Relaxed crystal structures

TaO2(ClO2) (P21/m), relaxed in r2SCAN+rVV10:
{"group": "P2_1/m", "cell": {"a": 3.865, "b": 7.441, "c": 6.269, "beta": 107.2}, "sites": [["Ta", "2a", 0, 0, 0], ["O", "2b", 0.5, 0, 0], ["O", "2e", 0.9628, 0.25, 0.9118], ["O", "4f", 0.1601, 0.0775, 0.3366], ["Cl", "2e", 0.4048, 0.25, 0.4164]]}

TaO2(ClO2) (Pm), relaxed in r2SCAN+rVV10:
{"group": "Pm", "cell": {"a": 3.843, "b": 7.417, "c": 6.322, "beta": 107.01}, "sites": [["Ta", "2c", 0.015, 0.2454, 0], ["O", "2c", 0.5257, 0.2397, 0.027], ["O", "1a", 0.9668, 0, 0.8907], ["O", "1b", 0.0387, 0.5, 0.0622], ["O", "2c", 0.1629, 0.1707, 0.3355], ["O", "2c", 0.8427, 0.324, 0.6659], ["Cl", "1a", 0.4144, 0, 0.4169], ["Cl", "1b", 0.605, 0.5, 0.5876]]}

TaO2(ClO2) (P21), relaxed in r2SCAN+rVV10:
{"group": "P2_1", "cell": {"a": 3.83, "b": 7.416, "c": 6.291, "beta": 106.79}, "sites": [["Ta", "2a", 0.0159, 0, 0.4661], ["Cl", "2a", 0.4087, 0.2256, 0.9123], ["O", "2a", 0.0307, 0.7535, 0.5803], ["O", "2a", 0.1405, 0.392, 0.8599], ["O", "2a", 0.1845, 0.0497, 0.8082], ["O", "2a", 0.4822, 0.9932, 0.4251]]}

TaO2(ClO2) (P21), relaxed in r2SCAN:
{"group": "P2_1", "cell": {"a": 3.841, "b": 7.434, "c": 6.591, "beta": 107.36}, "sites": [["Ta", "2a", 0.0147, 0, 0.4681], ["Cl", "2a", 0.4094, 0.2252, 0.8964], ["O", "2a", 0.0322, 0.7529, 0.5752], ["O", "2a", 0.1477, 0.3937, 0.8456], ["O", "2a", 0.1832, 0.0501, 0.7972], ["O", "2a", 0.481, 0.993, 0.4315]]}

TaWO5(ClO2) (P-1), relaxed in r2SCAN+rVV10:
{"group": "P-1", "cell": {"a": 3.861, "b": 7.399, "c": 10.552, "alpha": 111.58, "beta": 99.65, "gamma": 89.61}, "sites": [["Ta", "2i", 0.0717, 0.8378, 0.2043], ["W", "2i", 0.023, 0.3344, 0.1766], ["O", "2i", -0.0044, 0.306, 0.9956], ["O", "2i", 0.5925, 0.8597, 0.2198], ["O", "2i", 0.5726, 0.344, 0.1885], ["O", "2i", 0.0685, 0.0817, 0.1566], ["O", "2i", 0.1082, 0.6126, 0.2519], ["O", "2i", 0.1736, 0.0494, 0.4085], ["O", "2i", 0.1909, 0.3887, 0.3914], ["Cl", "2i", 0.4125, 0.2397, 0.4426]]}

NbWO5(ClO2) (P-1), relaxed in r2SCAN+rVV10:
{"group": "P-1", "cell": {"a": 3.898, "b": 7.402, "c": 10.492, "alpha": 111.83, "beta": 99.56, "gamma": 89.52}, "sites": [["Nb", "2i", 0.0423, 0.8365, 0.2071], ["W", "2i", 0.0201, 0.3324, 0.176], ["O", "2i", 0, 0.3059, 0.9948], ["O", "2i", 0.5877, 0.8605, 0.2217], ["O", "2i", 0.5741, 0.3439, 0.1875], ["O", "2i", 0.0688, 0.0819, 0.1573], ["O", "2i", 0.1068, 0.6135, 0.2535], ["O", "2i", 0.1718, 0.0535, 0.4116], ["O", "2i", 0.1928, 0.3908, 0.3922], ["Cl", "2i", 0.4112, 0.2407, 0.4425]]}

TaWO5(ClO2) (P-1), relaxed in r2SCAN:
{"group": "P-1", "cell": {"a": 3.873, "b": 7.408, "c": 10.876, "alpha": 110.07, "beta": 100.49, "gamma": 89.73}, "sites": [["Ta", "2i", 0.0799, 0.8309, 0.1966], ["W", "2i", 0.0301, 0.3294, 0.1718], ["O", "2i", -0.0062, 0.3041, 0.9968], ["O", "2i", 0.6032, 0.8497, 0.2099], ["O", "2i", 0.5827, 0.3379, 0.1841], ["O", "2i", 0.0786, 0.078, 0.1538], ["O", "2i", 0.1214, 0.6033, 0.2421], ["O", "2i", 0.1915, 0.0317, 0.3945], ["O", "2i", 0.2009, 0.3749, 0.381], ["Cl", "2i", 0.4254, 0.2236, 0.4282]]}

TaWO5(ClO2) (P-1), relaxed in r2SCAN+rVV10:
{"group": "P-1", "cell": {"a": 5.249, "b": 5.277, "c": 10.301, "alpha": 99.62, "beta": 98.93, "gamma": 88.67}, "sites": [["Ta", "2i", 0.3074, 0.7679, 0.1944], ["W", "2i", 0.7851, 0.2723, 0.1727], ["O", "2i", 0.6863, 0.3017, 0.9984], ["O", "2i", 0.0824, 0.4998, 0.1973], ["O", "2i", 0.5114, 0.0939, 0.2001], ["O", "2i", -0.005, -0.0019, 0.1494], ["O", "2i", 0.61, 0.5889, 0.2424], ["O", "2i", 0.2696, 0.9254, 0.3894], ["O", "2i", 0.9135, 0.273, 0.3853], ["Cl", "2i", 0.2029, 0.2189, 0.4379]]}

TaWO5(ClO2) (P-1), relaxed in r2SCAN+rVV10:
{"group": "P-1", "cell": {"a": 3.851, "b": 7.473, "c": 9.891, "alpha": 81.43, "beta": 87.49, "gamma": 90.22}, "sites": [["Ta", "2i", 0.9864, 0.6955, 0.2147], ["W", "2i", 0.9149, 0.211, 0.1687], ["O", "2i", -0.0168, 0.2903, 0.9865], ["O", "2i", 0.4816, 0.7029, 0.2376], ["O", "2i", 0.4571, 0.2123, 0.1803], ["O", "2i", -0.0195, 0.9683, 0.1739], ["O", "2i", -0.0264, 0.4373, 0.2302], ["O", "2i", -0.0533, 0.7005, 0.4249], ["O", "2i", -0.0732, 0.1186, 0.3862], ["Cl", "2i", 0.2526, 0.7718, 0.5073]]}
